Relaxed structures from a DFT study of Mn at the Σ27 (115)[1-10] symmetric tilt grain boundary in fcc Cu

They can include metastable forms and reference structures, such as a clean host or a free molecule. Learned potentials proposed many of the starting structures, and made any amorphous part.

A slab (Cu215Mn, net moment 4.2 μB), relaxed in r2SCAN with the first 30 atoms held:
216
Lattice="7.5851 0 0 0 13.1378 0 0 0 37.52" pbc="T T F"
Cu 1.266 6.223 17.369
Cu 3.794 6.223 17.369
Cu 6.323 6.223 17.369
Cu 1.266 12.188 17.697
Cu 3.794 12.188 17.697
Cu 6.323 12.188 17.697
Cu 0.002 4.132 17.846
Cu 2.53 4.132 17.846
Cu 5.058 4.132 17.846
Cu 1.266 9.626 17.923
Cu 3.794 9.626 17.923
Cu 6.323 9.626 17.923
Cu 0.002 1.092 18.563
Cu 2.53 1.092 18.563
Cu 5.058 1.092 18.563
Cu 0.002 7.661 18.952
Cu 2.53 7.661 18.952
Cu 5.058 7.661 18.952
Cu 1.266 3.057 19.593
Cu 3.794 3.057 19.593
Cu 6.323 3.057 19.593
Cu 0.002 10.701 19.669
Cu 2.53 10.701 19.669
Cu 5.058 10.701 19.669
Cu 1.266 5.619 19.819
Cu 3.794 5.619 19.819
Cu 6.323 5.619 19.819
Cu 1.266 12.792 20.146
Cu 3.794 12.792 20.146
Cu 6.323 12.792 20.146
Cu 2.512 5.334 6.495
Cu 5.04 5.334 6.495
Cu 7.569 5.334 6.495
Cu 1.252 9.743 7.046
Cu 3.78 9.742 7.047
Cu 6.308 9.743 7.046
Cu 2.515 2.805 7.161
Cu 5.043 2.805 7.161
Cu 7.571 2.805 7.161
Cu 1.255 0.557 7.466
Cu 3.784 0.557 7.466
Cu 6.312 0.557 7.466
Cu 1.25 7.218 7.537
Cu 3.778 7.217 7.537
Cu 6.306 7.217 7.537
Cu 2.515 11.55 8.201
Cu 5.044 11.55 8.201
Cu 7.572 11.55 8.201
Cu 1.249 4.642 8.418
Cu 3.777 4.642 8.419
Cu 6.306 4.642 8.418
Cu 2.516 8.921 8.934
Cu 5.045 8.921 8.934
Cu 7.573 8.921 8.934
Cu 1.248 2.26 9.215
Cu 3.777 2.26 9.215
Cu 6.305 2.26 9.215
Cu 2.516 6.473 9.624
Cu 5.044 6.473 9.624
Cu 7.572 6.473 9.624
Cu 1.251 13.012 9.818
Cu 3.779 13.012 9.817
Cu 6.308 13.012 9.818
Cu 1.256 10.632 10.333
Cu 3.785 10.632 10.333
Cu 6.313 10.632 10.333
Cu 2.516 3.999 10.491
Cu 5.044 3.999 10.491
Cu 7.572 3.999 10.491
Cu 1.256 8.223 10.973
Cu 3.784 8.223 10.973
Cu 6.313 8.223 10.973
Cu 2.518 1.516 11.254
Cu 5.046 1.516 11.254
Cu 7.574 1.516 11.254
Cu 1.258 5.774 11.68
Cu 3.786 5.773 11.68
Cu 6.314 5.774 11.68
Cu 2.522 12.273 11.887
Cu 5.05 12.273 11.887
Cu 7.578 12.273 11.888
Cu 2.526 9.913 12.442
Cu 5.055 9.913 12.442
Cu 7.583 9.913 12.443
Cu 1.259 3.221 12.522
Cu 3.787 3.221 12.522
Cu 6.316 3.221 12.522
Cu 2.527 7.495 12.996
Cu 5.056 7.494 12.996
Cu 7.584 7.494 12.996
Cu 1.257 0.788 13.368
Cu 3.786 0.788 13.368
Cu 6.314 0.788 13.368
Cu 0 4.984 13.67
Cu 2.528 4.984 13.67
Cu 5.057 4.984 13.67
Cu 1.264 11.582 14.011
Cu 3.792 11.582 14.011
Cu 6.32 11.582 14.011
Cu 1.267 9.147 14.482
Cu 3.795 9.148 14.482
Cu 6.324 9.147 14.482
Cu 2.526 2.526 14.599
Cu 5.055 2.526 14.599
Cu 7.583 2.526 14.6
Cu 1.269 6.677 14.954
Cu 3.797 6.678 14.953
Cu 6.325 6.677 14.953
Cu 2.524 0.129 15.626
Cu 5.052 0.129 15.627
Cu 7.581 0.129 15.626
Cu 1.265 4.363 15.723
Cu 3.793 4.364 15.724
Cu 6.322 4.363 15.724
Cu 0.001 10.745 16.029
Cu 2.53 10.745 16.03
Cu 5.058 10.745 16.03
Cu 0.006 8.187 16.425
Cu 2.534 8.187 16.424
Cu 5.063 8.187 16.425
Cu 1.263 2.1 16.736
Cu 3.791 2.1 16.736
Cu 6.319 2.1 16.737
Cu 1.262 8.669 20.78
Cu 3.791 8.669 20.78
Cu 6.32 8.669 20.78
Cu 0.006 1.617 21.09
Cu 2.534 1.618 21.09
Cu 5.063 1.618 21.09
Cu 0.001 4.176 21.486
Cu 2.529 4.177 21.486
Cu 5.058 4.177 21.485
Cu 1.264 10.933 21.791
Cu 3.794 10.931 21.792
Cu 6.323 10.933 21.791
Cu 2.523 6.699 21.89
Cu 5.053 6.7 21.89
Cu 7.581 6.699 21.891
Cu 1.268 0.108 22.562
Cu 3.797 0.105 22.555
Cu 6.325 0.108 22.562
Cu 2.525 9.099 22.919
Cu 5.056 9.099 22.918
Cu 7.583 9.096 22.92
Cu 1.265 2.578 23.034
Cu 3.795 2.578 23.029
Cu 6.324 2.578 23.034
Cu 1.262 5.014 23.505
Cu 3.791 5.016 23.5
Cu 6.32 5.014 23.505
Cu 0 11.552 23.845
Cu 2.53 11.553 23.847
Cu 5.055 11.553 23.847
Cu 3.785 7.363 24.144
Cu 6.313 7.359 24.15
Cu 1.258 7.359 24.15
Cu 2.533 0.922 24.513
Cu 5.05 0.922 24.512
Cu 7.584 0.923 24.519
Cu 1.259 9.793 25
Cu 3.787 9.791 25.001
Cu 6.315 9.793 25
Cu 2.529 3.345 25.066
Cu 5.051 3.345 25.066
Cu 7.582 3.342 25.076
Cu 2.526 5.711 25.622
Cu 5.045 5.711 25.622
Cu 7.578 5.708 25.628
Cu 1.259 12.339 25.837
Cu 3.786 12.343 25.844
Cu 6.314 12.339 25.836
Cu 2.517 8.086 26.268
Cu 5.046 8.086 26.268
Cu 7.574 8.084 26.266
Cu 1.269 1.649 26.532
Cu 6.3 1.649 26.533
Cu 3.785 1.653 26.547
Cu 2.515 10.57 27.037
Cu 5.045 10.57 27.037
Cu 7.573 10.562 27.034
Cu 1.272 4.076 27.165
Cu 3.785 4.057 27.182
Cu 6.298 4.076 27.165
Cu 1.25 6.442 27.705
Cu 3.779 6.436 27.7
Cu 6.307 6.442 27.706
Cu 2.512 13.044 27.904
Cu 5.048 13.044 27.904
Cu 7.572 13.021 27.895
Cu 1.249 8.825 28.308
Cu 3.778 8.825 28.307
Cu 6.307 8.825 28.308
Cu 2.528 2.347 28.609
Cu 5.032 2.347 28.609
Mn 7.574 2.375 28.621
Cu 1.25 11.203 29.114
Cu 3.777 11.21 29.11
Cu 6.305 11.203 29.114
Cu 2.513 4.965 29.321
Cu 5.044 4.964 29.32
Cu 7.572 4.986 29.34
Cu 1.259 0.614 30.02
Cu 3.778 0.622 30.006
Cu 6.297 0.614 30.02
Cu 1.258 7.122 30.059
Cu 3.785 7.112 30.052
Cu 6.31 7.122 30.059
Cu 2.517 9.359 30.363
Cu 5.042 9.36 30.364
Cu 7.572 9.361 30.367
Cu 3.779 3.163 30.497
Cu 1.265 3.182 30.551
Cu 6.294 3.183 30.55
Cu 7.568 11.869 31.05
Cu 2.516 11.861 31.055
Cu 5.036 11.862 31.054

A slab (Cu215Mn, net moment 4.3 μB), relaxed in r2SCAN with the first 30 atoms held:
216
Lattice="7.5851 0 0 0 13.1378 0 0 0 37.52" pbc="T T F"
Cu 1.266 6.223 17.369
Cu 3.794 6.223 17.369
Cu 6.323 6.223 17.369
Cu 1.266 12.188 17.697
Cu 3.794 12.188 17.697
Cu 6.323 12.188 17.697
Cu 0.002 4.132 17.846
Cu 2.53 4.132 17.846
Cu 5.058 4.132 17.846
Cu 1.266 9.626 17.923
Cu 3.794 9.626 17.923
Cu 6.323 9.626 17.923
Cu 0.002 1.092 18.563
Cu 2.53 1.092 18.563
Cu 5.058 1.092 18.563
Cu 0.002 7.661 18.952
Cu 2.53 7.661 18.952
Cu 5.058 7.661 18.952
Cu 1.266 3.057 19.593
Cu 3.794 3.057 19.593
Cu 6.323 3.057 19.593
Cu 0.002 10.701 19.669
Cu 2.53 10.701 19.669
Cu 5.058 10.701 19.669
Cu 1.266 5.619 19.819
Cu 3.794 5.619 19.819
Cu 6.323 5.619 19.819
Cu 1.266 12.792 20.146
Cu 3.794 12.792 20.146
Cu 6.323 12.792 20.146
Cu 2.512 5.334 6.496
Cu 5.04 5.334 6.496
Cu 7.569 5.334 6.496
Cu 1.251 9.743 7.047
Cu 3.78 9.743 7.047
Cu 6.308 9.743 7.047
Cu 2.514 2.805 7.162
Cu 5.043 2.805 7.162
Cu 7.571 2.805 7.162
Cu 1.255 0.558 7.466
Cu 3.784 0.557 7.467
Cu 6.312 0.557 7.466
Cu 1.25 7.218 7.538
Cu 3.778 7.218 7.538
Cu 6.306 7.218 7.538
Cu 2.515 11.55 8.202
Cu 5.043 11.55 8.202
Cu 7.572 11.55 8.202
Cu 1.249 4.642 8.419
Cu 3.777 4.642 8.419
Cu 6.306 4.642 8.419
Cu 2.516 8.921 8.934
Cu 5.045 8.921 8.934
Cu 7.573 8.921 8.934
Cu 1.248 2.26 9.216
Cu 3.777 2.26 9.216
Cu 6.305 2.26 9.216
Cu 2.515 6.473 9.625
Cu 5.044 6.473 9.624
Cu 7.572 6.473 9.625
Cu 1.251 13.012 9.818
Cu 3.779 13.012 9.818
Cu 6.307 13.012 9.818
Cu 1.256 10.632 10.334
Cu 3.785 10.632 10.334
Cu 6.313 10.632 10.334
Cu 2.515 3.999 10.491
Cu 5.044 3.999 10.491
Cu 7.572 3.999 10.491
Cu 1.256 8.223 10.974
Cu 3.784 8.223 10.974
Cu 6.312 8.223 10.974
Cu 2.517 1.516 11.254
Cu 5.046 1.516 11.254
Cu 7.574 1.516 11.254
Cu 1.258 5.774 11.681
Cu 3.786 5.774 11.68
Cu 6.314 5.774 11.681
Cu 2.521 12.273 11.888
Cu 5.05 12.273 11.887
Cu 7.578 12.273 11.888
Cu 2.526 9.913 12.442
Cu 5.055 9.913 12.443
Cu 7.583 9.913 12.442
Cu 1.259 3.221 12.522
Cu 3.787 3.221 12.522
Cu 6.316 3.221 12.522
Cu 2.527 7.494 12.996
Cu 5.055 7.495 12.996
Cu 7.584 7.494 12.996
Cu 1.257 0.788 13.369
Cu 3.786 0.788 13.368
Cu 6.314 0.788 13.368
Cu 0 4.984 13.67
Cu 2.529 4.984 13.67
Cu 5.057 4.984 13.67
Cu 1.263 11.582 14.011
Cu 3.792 11.582 14.011
Cu 6.32 11.582 14.011
Cu 1.267 9.147 14.482
Cu 3.795 9.147 14.482
Cu 6.324 9.147 14.482
Cu 2.526 2.526 14.599
Cu 5.055 2.526 14.6
Cu 7.583 2.526 14.599
Cu 1.268 6.677 14.953
Cu 3.797 6.677 14.953
Cu 6.325 6.677 14.953
Cu 2.524 0.129 15.626
Cu 5.053 0.129 15.626
Cu 7.581 0.129 15.626
Cu 1.265 4.363 15.723
Cu 3.793 4.363 15.724
Cu 6.322 4.363 15.724
Cu 0.001 10.745 16.03
Cu 2.529 10.745 16.03
Cu 5.058 10.745 16.03
Cu 0.006 8.187 16.425
Cu 2.534 8.187 16.425
Cu 5.063 8.187 16.425
Cu 1.263 2.099 16.736
Cu 3.791 2.1 16.736
Cu 6.32 2.1 16.737
Cu 1.263 8.669 20.78
Cu 3.791 8.67 20.78
Cu 6.32 8.67 20.78
Cu 0.006 1.617 21.09
Cu 2.534 1.617 21.09
Cu 5.063 1.618 21.09
Cu 0.002 4.176 21.484
Cu 2.529 4.177 21.484
Cu 5.058 4.177 21.485
Cu 1.265 10.931 21.791
Cu 3.793 10.933 21.792
Cu 6.322 10.933 21.792
Cu 2.524 6.699 21.889
Cu 5.052 6.699 21.883
Cu 7.581 6.7 21.89
Cu 1.269 0.107 22.561
Cu 3.798 0.109 22.562
Cu 6.325 0.109 22.562
Cu 2.525 9.098 22.921
Cu 5.054 9.099 22.919
Cu 7.583 9.098 22.921
Cu 1.267 2.577 23.031
Cu 3.795 2.58 23.031
Cu 6.324 2.58 23.031
Cu 1.263 5.012 23.501
Cu 3.792 5.013 23.502
Cu 6.319 5.013 23.502
Cu 0.001 11.553 23.845
Cu 2.527 11.552 23.846
Cu 5.057 11.555 23.846
Cu 1.257 7.355 24.146
Cu 3.788 7.356 24.14
Cu 6.31 7.356 24.139
Cu 0 0.926 24.517
Cu 2.526 0.926 24.518
Cu 5.056 0.935 24.515
Cu 1.258 9.79 25.009
Cu 3.787 9.795 24.999
Cu 6.315 9.795 24.999
Cu 2.527 3.342 25.07
Cu 5.055 3.349 25.074
Cu 7.583 3.341 25.069
Cu 2.523 5.698 25.623
Cu 5.049 5.71 25.629
Cu 7.576 5.698 25.622
Cu 1.258 12.342 25.835
Cu 3.788 12.355 25.83
Cu 6.313 12.354 25.83
Cu 2.525 8.076 26.256
Cu 5.045 8.09 26.261
Cu 7.565 8.075 26.256
Cu 1.257 1.641 26.542
Cu 3.785 1.658 26.543
Cu 6.313 1.658 26.542
Cu 2.522 10.582 27.036
Cu 5.045 10.59 27.028
Cu 7.568 10.582 27.036
Cu 1.258 4.032 27.171
Cu 3.786 4.069 27.183
Cu 6.315 4.068 27.184
Cu 1.25 6.388 27.692
Cu 3.776 6.453 27.702
Cu 6.31 6.452 27.702
Cu 2.519 13.045 27.895
Cu 5.045 13.043 27.895
Cu 7.571 13.045 27.896
Cu 3.799 8.847 28.311
Cu 6.281 8.848 28.311
Mn 1.248 8.778 28.374
Cu 2.519 2.351 28.585
Cu 5.046 2.354 28.582
Cu 7.574 2.352 28.585
Cu 1.25 11.235 29.126
Cu 3.774 11.214 29.119
Cu 6.31 11.214 29.119
Cu 2.522 4.967 29.314
Cu 5.046 4.989 29.318
Cu 7.569 4.968 29.315
Cu 1.251 0.659 29.987
Cu 3.781 0.651 29.982
Cu 6.306 0.651 29.982
Cu 3.781 7.138 30.048
Cu 6.331 7.138 30.048
Cu 1.263 7.056 30.141
Cu 2.531 9.386 30.437
Cu 5.044 9.38 30.377
Cu 7.558 9.388 30.437
Cu 1.254 3.176 30.477
Cu 3.785 3.173 30.474
Cu 6.308 3.173 30.474
Cu 2.514 11.925 31.046
Cu 5.041 11.907 31.04
Cu 7.569 11.926 31.045

A slab (Cu215Mn, net moment 4.3 μB), relaxed in r2SCAN with the first 30 atoms held:
216
Lattice="7.5851 0 0 0 13.1378 0 0 0 37.52" pbc="T T F"
Cu 1.266 6.223 17.369
Cu 3.794 6.223 17.369
Cu 6.323 6.223 17.369
Cu 1.266 12.188 17.697
Cu 3.794 12.188 17.697
Cu 6.323 12.188 17.697
Cu 0.002 4.132 17.846
Cu 2.53 4.132 17.846
Cu 5.058 4.132 17.846
Cu 1.266 9.626 17.923
Cu 3.794 9.626 17.923
Cu 6.323 9.626 17.923
Cu 0.002 1.092 18.563
Cu 2.53 1.092 18.563
Cu 5.058 1.092 18.563
Cu 0.002 7.661 18.952
Cu 2.53 7.661 18.952
Cu 5.058 7.661 18.952
Cu 1.266 3.057 19.593
Cu 3.794 3.057 19.593
Cu 6.323 3.057 19.593
Cu 0.002 10.701 19.669
Cu 2.53 10.701 19.669
Cu 5.058 10.701 19.669
Cu 1.266 5.619 19.819
Cu 3.794 5.619 19.819
Cu 6.323 5.619 19.819
Cu 1.266 12.792 20.146
Cu 3.794 12.792 20.146
Cu 6.323 12.792 20.146
Cu 2.512 5.334 6.496
Cu 5.041 5.334 6.496
Cu 7.569 5.334 6.496
Cu 1.252 9.743 7.047
Cu 3.78 9.743 7.047
Cu 6.309 9.743 7.047
Cu 2.515 2.805 7.162
Cu 5.043 2.805 7.162
Cu 7.572 2.805 7.162
Cu 1.256 0.557 7.466
Cu 3.784 0.557 7.466
Cu 6.312 0.557 7.466
Cu 1.25 7.218 7.538
Cu 3.778 7.218 7.537
Cu 6.307 7.218 7.538
Cu 2.515 11.55 8.202
Cu 5.043 11.55 8.202
Cu 7.572 11.55 8.202
Cu 1.249 4.642 8.419
Cu 3.777 4.642 8.419
Cu 6.306 4.642 8.419
Cu 2.517 8.921 8.934
Cu 5.045 8.921 8.934
Cu 7.573 8.921 8.934
Cu 1.248 2.26 9.216
Cu 3.777 2.26 9.216
Cu 6.305 2.26 9.216
Cu 2.516 6.473 9.624
Cu 5.044 6.473 9.624
Cu 7.572 6.473 9.625
Cu 1.251 13.012 9.818
Cu 3.779 13.012 9.818
Cu 6.308 13.012 9.818
Cu 1.257 10.632 10.334
Cu 3.785 10.632 10.334
Cu 6.313 10.632 10.334
Cu 2.516 3.999 10.491
Cu 5.044 3.999 10.491
Cu 7.572 3.999 10.491
Cu 1.256 8.223 10.974
Cu 3.784 8.223 10.974
Cu 6.312 8.223 10.974
Cu 2.518 1.516 11.254
Cu 5.046 1.516 11.254
Cu 7.574 1.516 11.255
Cu 1.258 5.774 11.68
Cu 3.786 5.774 11.681
Cu 6.314 5.774 11.68
Cu 2.522 12.273 11.888
Cu 5.05 12.273 11.888
Cu 7.578 12.273 11.887
Cu 2.526 9.913 12.443
Cu 5.055 9.913 12.443
Cu 7.583 9.913 12.442
Cu 1.259 3.221 12.522
Cu 3.787 3.221 12.522
Cu 6.316 3.221 12.522
Cu 2.527 7.495 12.996
Cu 5.055 7.495 12.996
Cu 7.584 7.494 12.996
Cu 1.257 0.788 13.369
Cu 3.786 0.788 13.368
Cu 6.314 0.788 13.369
Cu 0 4.984 13.67
Cu 2.529 4.984 13.67
Cu 5.057 4.984 13.67
Cu 1.263 11.582 14.011
Cu 3.792 11.582 14.012
Cu 6.32 11.582 14.011
Cu 1.267 9.147 14.482
Cu 3.795 9.147 14.482
Cu 6.324 9.147 14.482
Cu 2.526 2.526 14.599
Cu 5.055 2.526 14.599
Cu 7.583 2.526 14.6
Cu 1.269 6.677 14.953
Cu 3.797 6.678 14.954
Cu 6.325 6.677 14.953
Cu 2.524 0.129 15.626
Cu 5.052 0.129 15.626
Cu 7.581 0.129 15.626
Cu 1.265 4.363 15.723
Cu 3.793 4.363 15.724
Cu 6.322 4.363 15.724
Cu 0.001 10.745 16.03
Cu 2.529 10.745 16.03
Cu 5.058 10.745 16.03
Cu 0.006 8.187 16.425
Cu 2.534 8.187 16.424
Cu 5.063 8.187 16.425
Cu 1.263 2.1 16.736
Cu 3.791 2.1 16.736
Cu 6.319 2.1 16.737
Cu 1.263 8.67 20.778
Cu 3.791 8.668 20.779
Cu 6.32 8.67 20.778
Cu 0.006 1.617 21.091
Cu 2.534 1.617 21.09
Cu 5.063 1.617 21.09
Cu 0.001 4.176 21.485
Cu 2.529 4.176 21.485
Cu 5.058 4.176 21.485
Cu 1.265 10.933 21.791
Cu 3.793 10.931 21.786
Cu 6.322 10.933 21.791
Cu 2.523 6.7 21.888
Cu 5.053 6.7 21.888
Cu 7.581 6.699 21.889
Cu 1.267 0.109 22.566
Cu 3.796 0.109 22.562
Cu 6.326 0.109 22.565
Cu 2.527 9.097 22.917
Cu 5.053 9.096 22.917
Cu 7.582 9.096 22.916
Cu 1.266 2.577 23.034
Cu 3.795 2.578 23.032
Cu 6.324 2.578 23.034
Cu 1.263 5.014 23.502
Cu 3.791 5.018 23.498
Cu 6.319 5.014 23.502
Cu 5.053 11.55 23.838
Cu 0 11.552 23.845
Cu 2.532 11.55 23.839
Cu 1.257 7.358 24.146
Cu 3.785 7.359 24.149
Cu 6.313 7.358 24.146
Cu 2.528 0.926 24.521
Cu 5.053 0.926 24.521
Cu 7.583 0.924 24.53
Cu 1.26 9.79 24.996
Cu 3.787 9.793 24.999
Cu 6.314 9.79 24.995
Cu 2.53 3.348 25.067
Cu 5.05 3.348 25.067
Cu 7.583 3.345 25.071
Cu 2.521 5.706 25.625
Cu 5.05 5.706 25.625
Cu 7.578 5.703 25.623
Cu 1.265 12.337 25.831
Cu 3.786 12.339 25.836
Cu 6.306 12.337 25.831
Cu 2.518 8.087 26.264
Cu 5.046 8.087 26.264
Cu 7.574 8.08 26.261
Cu 3.785 1.649 26.549
Cu 1.266 1.667 26.545
Cu 6.304 1.667 26.545
Cu 7.572 10.548 27.033
Cu 2.515 10.566 27.036
Cu 5.045 10.566 27.036
Cu 1.259 4.067 27.177
Cu 3.785 4.056 27.179
Cu 6.311 4.067 27.177
Cu 1.251 6.439 27.694
Cu 3.78 6.438 27.693
Cu 6.307 6.439 27.694
Cu 2.532 13.03 27.915
Cu 5.027 13.03 27.915
Mn 7.573 13.044 27.968
Cu 1.25 8.807 28.31
Cu 3.777 8.819 28.311
Cu 6.304 8.806 28.311
Cu 2.514 2.349 28.595
Cu 5.049 2.349 28.595
Cu 7.575 2.4 28.607
Cu 1.27 11.15 29.128
Cu 3.777 11.187 29.123
Cu 6.284 11.15 29.128
Cu 2.518 4.974 29.305
Cu 5.041 4.974 29.306
Cu 7.572 4.993 29.314
Cu 3.779 0.648 30.001
Cu 1.272 0.707 30.064
Cu 6.284 0.707 30.064
Cu 1.259 7.107 30.059
Cu 3.784 7.102 30.052
Cu 6.31 7.107 30.06
Cu 2.521 9.337 30.381
Cu 5.037 9.337 30.381
Cu 7.571 9.342 30.374
Cu 1.256 3.213 30.493
Cu 3.781 3.169 30.481
Cu 6.305 3.213 30.493
Cu 2.515 11.904 31.037
Cu 5.038 11.903 31.037
Cu 7.569 11.935 30.991

A slab (Cu215Mn, net moment 4.6 μB), relaxed in r2SCAN with the first 30 atoms held:
216
Lattice="7.5851 0 0 0 13.1378 0 0 0 37.52" pbc="T T F"
Cu 1.266 6.223 17.369
Cu 3.794 6.223 17.369
Cu 6.323 6.223 17.369
Cu 1.266 12.188 17.697
Cu 3.794 12.188 17.697
Cu 6.323 12.188 17.697
Cu 0.002 4.132 17.846
Cu 2.53 4.132 17.846
Cu 5.058 4.132 17.846
Cu 1.266 9.626 17.923
Cu 3.794 9.626 17.923
Cu 6.323 9.626 17.923
Cu 0.002 1.092 18.563
Cu 2.53 1.092 18.563
Cu 5.058 1.092 18.563
Cu 0.002 7.661 18.952
Cu 2.53 7.661 18.952
Cu 5.058 7.661 18.952
Cu 1.266 3.057 19.593
Cu 3.794 3.057 19.593
Cu 6.323 3.057 19.593
Cu 0.002 10.701 19.669
Cu 2.53 10.701 19.669
Cu 5.058 10.701 19.669
Cu 1.266 5.619 19.819
Cu 3.794 5.619 19.819
Cu 6.323 5.619 19.819
Cu 1.266 12.792 20.146
Cu 3.794 12.792 20.146
Cu 6.323 12.792 20.146
Cu 2.512 5.334 6.495
Cu 5.04 5.334 6.495
Cu 7.569 5.334 6.495
Cu 1.252 9.743 7.047
Cu 3.78 9.743 7.047
Cu 6.308 9.743 7.047
Cu 2.515 2.805 7.161
Cu 5.043 2.805 7.161
Cu 7.572 2.805 7.161
Cu 1.256 0.558 7.466
Cu 3.784 0.558 7.466
Cu 6.312 0.558 7.466
Cu 1.25 7.218 7.537
Cu 3.778 7.218 7.538
Cu 6.306 7.218 7.538
Cu 2.515 11.55 8.202
Cu 5.043 11.55 8.202
Cu 7.572 11.55 8.202
Cu 1.249 4.642 8.419
Cu 3.777 4.642 8.419
Cu 6.306 4.642 8.419
Cu 2.517 8.921 8.934
Cu 5.045 8.921 8.934
Cu 7.573 8.921 8.934
Cu 1.248 2.26 9.216
Cu 3.777 2.26 9.215
Cu 6.305 2.26 9.215
Cu 2.516 6.473 9.624
Cu 5.044 6.473 9.624
Cu 7.572 6.473 9.624
Cu 1.251 13.012 9.818
Cu 3.779 13.012 9.818
Cu 6.307 13.012 9.818
Cu 1.256 10.632 10.334
Cu 3.785 10.632 10.334
Cu 6.313 10.632 10.334
Cu 2.516 3.999 10.491
Cu 5.044 3.999 10.491
Cu 7.572 3.999 10.491
Cu 1.256 8.223 10.974
Cu 3.784 8.223 10.974
Cu 6.312 8.223 10.974
Cu 2.518 1.516 11.254
Cu 5.046 1.516 11.254
Cu 7.574 1.516 11.254
Cu 1.258 5.774 11.68
Cu 3.786 5.774 11.68
Cu 6.315 5.774 11.68
Cu 2.522 12.273 11.888
Cu 5.05 12.273 11.887
Cu 7.578 12.273 11.887
Cu 2.526 9.913 12.442
Cu 5.055 9.913 12.443
Cu 7.583 9.913 12.442
Cu 1.259 3.221 12.522
Cu 3.787 3.221 12.522
Cu 6.316 3.221 12.522
Cu 2.527 7.495 12.996
Cu 5.056 7.495 12.996
Cu 7.584 7.495 12.996
Cu 1.257 0.788 13.368
Cu 3.786 0.788 13.369
Cu 6.314 0.788 13.369
Cu 0 4.984 13.67
Cu 2.529 4.984 13.67
Cu 5.057 4.984 13.67
Cu 1.263 11.582 14.011
Cu 3.792 11.582 14.011
Cu 6.32 11.582 14.011
Cu 1.267 9.147 14.482
Cu 3.795 9.147 14.482
Cu 6.324 9.147 14.482
Cu 2.526 2.526 14.599
Cu 5.055 2.526 14.6
Cu 7.583 2.526 14.599
Cu 1.269 6.678 14.953
Cu 3.797 6.677 14.953
Cu 6.325 6.677 14.953
Cu 2.524 0.129 15.626
Cu 5.053 0.129 15.627
Cu 7.581 0.129 15.626
Cu 1.265 4.363 15.724
Cu 3.793 4.363 15.723
Cu 6.322 4.363 15.724
Cu 0.001 10.745 16.03
Cu 2.529 10.745 16.03
Cu 5.058 10.745 16.03
Cu 0.006 8.187 16.425
Cu 2.534 8.187 16.425
Cu 5.063 8.187 16.425
Cu 1.263 2.1 16.736
Cu 3.791 2.1 16.736
Cu 6.32 2.1 16.737
Cu 1.263 8.668 20.779
Cu 3.791 8.669 20.779
Cu 6.319 8.668 20.779
Cu 0.006 1.617 21.09
Cu 2.534 1.617 21.09
Cu 5.063 1.617 21.09
Cu 0.002 4.177 21.486
Cu 2.529 4.177 21.486
Cu 5.058 4.176 21.484
Cu 1.265 10.931 21.791
Cu 3.794 10.931 21.791
Cu 6.322 10.931 21.791
Cu 2.523 6.699 21.892
Cu 5.052 6.699 21.892
Cu 7.581 6.699 21.892
Cu 1.268 0.107 22.561
Cu 3.797 0.107 22.561
Cu 6.325 0.107 22.561
Cu 2.526 9.095 22.918
Cu 5.054 9.095 22.918
Cu 7.583 9.094 22.918
Cu 1.267 2.578 23.031
Cu 3.795 2.579 23.031
Cu 6.324 2.578 23.031
Cu 1.263 5.015 23.504
Cu 3.792 5.015 23.502
Cu 6.319 5.015 23.501
Cu 5.057 11.55 23.845
Cu -0.001 11.551 23.843
Cu 2.528 11.551 23.843
Cu 1.257 7.359 24.155
Cu 3.785 7.359 24.153
Cu 6.314 7.359 24.153
Cu 2.527 0.925 24.517
Cu 5.055 0.926 24.517
Cu 7.584 0.924 24.517
Cu 1.259 9.791 24.998
Cu 3.786 9.789 24.998
Cu 6.316 9.789 24.998
Cu 2.526 3.346 25.068
Cu 5.055 3.346 25.066
Cu 7.583 3.346 25.068
Cu 2.523 5.706 25.627
Cu 5.05 5.707 25.628
Cu 7.576 5.705 25.627
Cu 1.257 12.34 25.833
Cu 3.786 12.342 25.832
Cu 6.314 12.342 25.832
Cu 2.515 8.086 26.273
Cu 5.045 8.085 26.271
Cu 7.576 8.086 26.273
Cu 1.255 1.654 26.537
Cu 3.783 1.656 26.537
Cu 6.313 1.656 26.537
Cu 2.516 10.572 27.03
Cu 5.044 10.568 27.028
Cu 7.571 10.572 27.029
Cu 1.256 4.063 27.175
Cu 3.787 4.062 27.172
Cu 6.31 4.062 27.172
Cu 1.251 6.442 27.706
Cu 3.776 6.442 27.704
Cu 6.311 6.442 27.704
Cu 2.514 13.044 27.886
Cu 5.043 13.05 27.881
Cu 7.572 13.044 27.886
Cu 1.248 8.829 28.317
Cu 3.773 8.833 28.31
Cu 6.308 8.833 28.31
Cu 2.516 2.351 28.577
Cu 5.044 2.356 28.579
Cu 7.572 2.351 28.577
Cu 1.247 11.22 29.101
Cu 3.778 11.227 29.096
Cu 6.301 11.226 29.096
Cu 2.531 4.946 29.298
Cu 7.554 4.945 29.299
Cu 5.043 4.967 29.317
Cu 3.778 0.647 29.973
Cu 6.303 0.647 29.973
Cu 1.248 0.656 29.976
Cu 3.814 7.127 30.055
Cu 6.274 7.127 30.056
Mn 1.252 7.062 30.237
Cu 2.524 9.407 30.369
Cu 5.04 9.387 30.364
Cu 7.556 9.405 30.369
Cu 1.251 3.175 30.472
Cu 3.78 3.154 30.479
Cu 6.306 3.154 30.479
Cu 2.51 11.918 31.027
Cu 5.039 11.905 31.026
Cu 7.568 11.917 31.027
